Relaxed structures from a DFT study of Sn on N's site at the inversion domain boundary of the type IDB* on (10-10) in AlN (P63mc)

They can include metastable forms and reference structures, such as a clean host or a free molecule. Learned potentials proposed many of the starting structures, and made any amorphous part.

A guest at one site (Al168N167Sn, charge -1), relaxed in r2SCAN:
336
Lattice="9.3213 0 0 0 9.9579 0 0 0 37.7299" pbc="T T T"
N 0 3.047 0.851
N 3.107 3.047 0.852
N 6.215 3.047 0.852
Al 0 4.945 0.855
Al 3.107 4.945 0.855
Al 6.215 4.945 0.855
N 0 8.026 0.853
N 3.107 8.026 0.853
N 6.215 8.026 0.853
Al 0 9.924 0.854
Al 3.107 9.924 0.855
Al 6.215 9.924 0.855
N 1.553 0.557 1.742
N 4.661 0.557 1.742
N 7.768 0.557 1.742
Al 1.553 2.456 1.745
Al 4.661 2.456 1.745
Al 7.768 2.456 1.745
N 1.553 5.536 1.742
N 4.661 5.536 1.742
N 7.768 5.536 1.742
Al 1.553 7.435 1.747
Al 4.661 7.435 1.747
Al 7.768 7.435 1.747
N 1.553 3.048 3.53
N 4.661 3.048 3.53
N 7.769 3.048 3.53
Al 1.553 4.948 3.539
Al 4.661 4.948 3.538
Al 7.769 4.948 3.539
N 1.553 8.027 3.533
N 4.661 8.027 3.533
N 7.769 8.027 3.533
Al 1.553 9.926 3.539
Al 4.661 9.926 3.539
Al 7.769 9.926 3.539
N 0 0.559 4.424
N 3.107 0.559 4.421
N 6.215 0.559 4.421
Al 0 2.455 4.423
Al 3.106 2.455 4.42
Al 6.216 2.455 4.42
N 0 5.538 4.424
N 3.107 5.538 4.421
N 6.215 5.538 4.421
Al 0 7.434 4.427
Al 3.106 7.434 4.425
Al 6.215 7.434 4.425
N 0 3.058 6.207
N 3.106 3.058 6.201
N 6.216 3.058 6.201
Al 0 4.947 6.23
Al 3.107 4.947 6.226
Al 6.215 4.947 6.226
N 0 8.037 6.212
N 3.105 8.036 6.209
N 6.216 8.036 6.209
Al 0 9.925 6.23
Al 3.106 9.923 6.226
Al 6.216 9.923 6.226
N 4.661 0.548 7.072
N 1.554 0.551 7.079
N 7.767 0.551 7.079
Al 1.555 2.469 7.076
Al 4.661 2.466 7.063
Al 7.767 2.469 7.076
N 1.554 5.533 7.079
N 4.661 5.535 7.072
N 7.767 5.533 7.079
Al 1.554 7.453 7.086
Al 4.661 7.455 7.079
Al 7.768 7.453 7.086
N 1.558 2.575 8.94
N 4.661 2.573 8.918
N 7.764 2.575 8.94
N 4.661 7.554 8.946
Al 1.556 0.653 8.97
Al 4.661 0.654 8.961
Al 7.766 0.653 8.97
Al 1.555 5.634 8.967
Al 4.661 5.637 8.957
Al 7.766 5.634 8.967
N 1.554 7.552 8.955
N 7.768 7.552 8.955
N 0 0.064 9.821
N 3.111 0.065 9.822
N 6.211 0.065 9.822
Al 0 3.158 9.799
Al 3.122 3.156 9.795
Al 6.2 3.156 9.795
N 0 5.047 9.816
N 3.114 5.046 9.813
N 6.208 5.046 9.813
Al 0 8.134 9.831
Al 3.111 8.136 9.824
Al 6.211 8.136 9.824
Al 0 0.659 11.633
Al 3.114 0.659 11.636
Al 6.208 0.659 11.636
N 0 2.56 11.575
N 3.143 2.552 11.564
N 6.179 2.552 11.564
Al 0 5.643 11.627
Al 3.12 5.646 11.618
Al 6.202 5.646 11.618
N 0 7.538 11.622
N 3.116 7.541 11.609
N 6.206 7.541 11.609
Al 1.595 3.139 12.425
Al 7.727 3.139 12.425
N 1.559 0.067 12.507
N 4.661 0.069 12.536
N 7.763 0.067 12.507
Al 4.661 3.137 12.533
N 1.568 5.041 12.477
N 4.661 5.046 12.521
N 7.754 5.041 12.477
Al 1.563 8.132 12.519
Al 4.661 8.126 12.534
Al 7.759 8.132 12.519
N 1.609 2.55 14.166
N 7.713 2.55 14.166
Al 1.526 0.642 14.34
Al 7.796 0.642 14.34
N 4.661 2.56 14.328
Al 1.606 5.646 14.281
Al 4.661 5.617 14.336
Al 7.716 5.646 14.281
N 1.611 7.512 14.286
N 4.661 7.529 14.319
N 7.711 7.512 14.286
Al 4.661 0.67 14.351
Al 0 3.287 14.836
N 0 5.173 15.095
N 0 9.811 15.129
N 3.099 0.08 15.243
N 6.223 0.08 15.243
N 3.108 5.022 15.235
N 6.214 5.022 15.235
Al 0 7.946 15.17
Al 3.116 8.134 15.231
Al 6.206 8.134 15.231
Al 3.08 3.114 15.253
Al 6.242 3.114 15.253
Al 0 0.068 17.037
Sn 0 2.438 17
Al 0 5.406 17.034
Al 3.151 5.643 17.025
Al 6.17 5.643 17.025
N 0 7.482 17.032
N 3.151 7.51 17.006
N 6.17 7.51 17.006
Al 3.079 0.636 17.067
Al 6.243 0.636 17.067
N 3.195 2.542 17.069
N 6.127 2.542 17.069
Al 4.661 8.135 17.941
N 4.661 0.062 17.96
Al 4.661 3.128 17.977
N 4.661 5.029 17.972
N 1.648 5.169 18.02
N 7.674 5.169 18.02
Al 1.6 7.947 17.976
Al 7.721 7.947 17.976
N 1.631 9.812 18.003
N 7.691 9.812 18.003
Al 1.838 3.281 18.143
Al 7.483 3.281 18.143
Al 1.562 0.636 19.72
Al 7.76 0.636 19.72
Al 4.661 0.645 19.753
N 4.661 2.554 19.796
Al 1.567 5.646 19.818
Al 4.661 5.633 19.759
Al 7.755 5.646 19.818
N 1.556 7.512 19.819
N 4.661 7.531 19.751
N 7.766 7.512 19.819
N 1.639 2.547 19.878
N 7.683 2.547 19.878
N 0 0.078 20.648
Al 0 3.121 20.634
N 3.114 0.062 20.674
N 6.208 0.062 20.674
Al 3.149 3.141 20.745
Al 6.172 3.141 20.745
N 0 5.023 20.672
N 3.128 5.04 20.699
N 6.194 5.04 20.699
Al 0 8.137 20.66
Al 3.114 8.13 20.659
Al 6.208 8.13 20.659
Al 0 0.662 22.437
Al 3.11 0.651 22.456
Al 6.211 0.651 22.456
N 3.126 2.55 22.525
N 6.196 2.55 22.525
N 0 2.557 22.467
Al 0 5.628 22.454
Al 3.115 5.641 22.473
Al 6.207 5.641 22.473
N 0 7.533 22.465
N 3.113 7.538 22.469
N 6.209 7.538 22.469
Al 1.55 3.148 23.349
Al 7.772 3.148 23.349
Al 1.553 8.131 23.338
Al 7.769 8.131 23.338
N 1.55 0.068 23.353
N 4.661 0.064 23.368
N 7.772 0.068 23.353
Al 4.661 3.153 23.398
N 1.554 5.047 23.362
N 4.661 5.049 23.384
N 7.767 5.047 23.362
Al 4.661 8.132 23.35
Al 1.552 0.664 25.141
Al 7.77 0.664 25.141
Al 1.553 5.643 25.148
Al 7.769 5.643 25.148
N 1.554 7.532 25.146
N 7.768 7.532 25.146
Al 4.661 0.662 25.152
N 4.661 2.549 25.186
N 1.551 2.553 25.157
N 7.771 2.553 25.157
Al 4.661 5.647 25.164
N 4.661 7.533 25.156
N 0 0.08 26.014
N 3.104 0.081 26.016
N 6.218 0.081 26.016
Al 0 3.141 26.008
Al 3.101 3.14 26.016
Al 6.22 3.14 26.016
N 0 5.062 26.019
N 3.104 5.061 26.024
N 6.218 5.061 26.024
Al 0 8.12 25.999
Al 3.105 8.121 26.003
Al 6.217 8.121 26.003
N 0 3.045 27.894
N 3.105 3.046 27.899
N 6.217 3.046 27.899
Al 0 4.964 27.888
Al 3.106 4.964 27.892
Al 6.216 4.964 27.892
N 0 8.022 27.887
N 3.107 8.023 27.89
N 6.215 8.023 27.89
Al 0 9.941 27.882
Al 3.106 9.942 27.885
Al 6.216 9.942 27.885
Al 1.552 2.458 28.745
Al 4.661 2.458 28.743
Al 7.77 2.458 28.745
Al 1.553 7.438 28.74
Al 4.661 7.438 28.74
Al 7.769 7.438 28.74
N 1.553 0.569 28.757
N 4.661 0.57 28.755
N 7.769 0.569 28.757
N 4.661 5.55 28.759
N 1.552 5.55 28.76
N 7.769 5.55 28.76
N 1.553 3.05 30.548
N 4.661 3.05 30.547
N 7.769 3.05 30.548
Al 1.553 4.946 30.544
Al 4.661 4.946 30.544
Al 7.769 4.946 30.544
N 1.553 8.029 30.544
N 4.661 8.029 30.544
N 7.768 8.029 30.544
Al 1.553 9.925 30.542
Al 4.661 9.925 30.541
Al 7.768 9.925 30.542
N 0 0.56 31.434
N 3.107 0.56 31.433
N 6.214 0.56 31.433
Al 0 2.459 31.431
Al 3.107 2.46 31.43
Al 6.215 2.46 31.43
N 0 5.539 31.436
N 3.107 5.539 31.435
N 6.215 5.539 31.435
Al 0 7.439 31.429
Al 3.107 7.439 31.428
Al 6.214 7.439 31.428
N 0 3.048 33.226
N 3.107 3.048 33.225
N 6.214 3.048 33.225
Al 0 4.946 33.222
Al 3.107 4.946 33.221
Al 6.214 4.946 33.221
N 0 8.027 33.224
N 3.107 8.027 33.224
N 6.214 8.027 33.224
Al 0 9.925 33.221
Al 3.107 9.925 33.22
Al 6.214 9.925 33.22
N 1.554 0.558 34.113
N 4.661 0.558 34.113
N 7.768 0.558 34.113
Al 1.554 2.456 34.113
Al 4.661 2.456 34.113
Al 7.768 2.456 34.113
N 1.554 5.537 34.114
N 4.661 5.537 34.114
N 7.768 5.537 34.114
Al 1.554 7.435 34.112
Al 4.661 7.435 34.112
Al 7.768 7.435 34.112
N 1.554 3.047 35.903
N 4.661 3.047 35.903
N 7.768 3.047 35.903
Al 1.554 4.945 35.902
Al 4.661 4.945 35.902
Al 7.768 4.945 35.902
N 1.554 8.025 35.903
N 4.661 8.025 35.903
N 7.768 8.025 35.903
Al 1.554 9.924 35.902
Al 4.661 9.924 35.902
Al 7.768 9.924 35.902
N 0 0.557 36.792
N 3.107 0.557 36.793
N 6.214 0.557 36.793
Al 0 2.455 36.794
Al 3.107 2.455 36.795
Al 6.214 2.455 36.795
N 0 5.536 36.793
N 3.107 5.536 36.793
N 6.214 5.536 36.793
Al 0 7.434 36.795
Al 3.107 7.434 36.795
Al 6.214 7.434 36.795
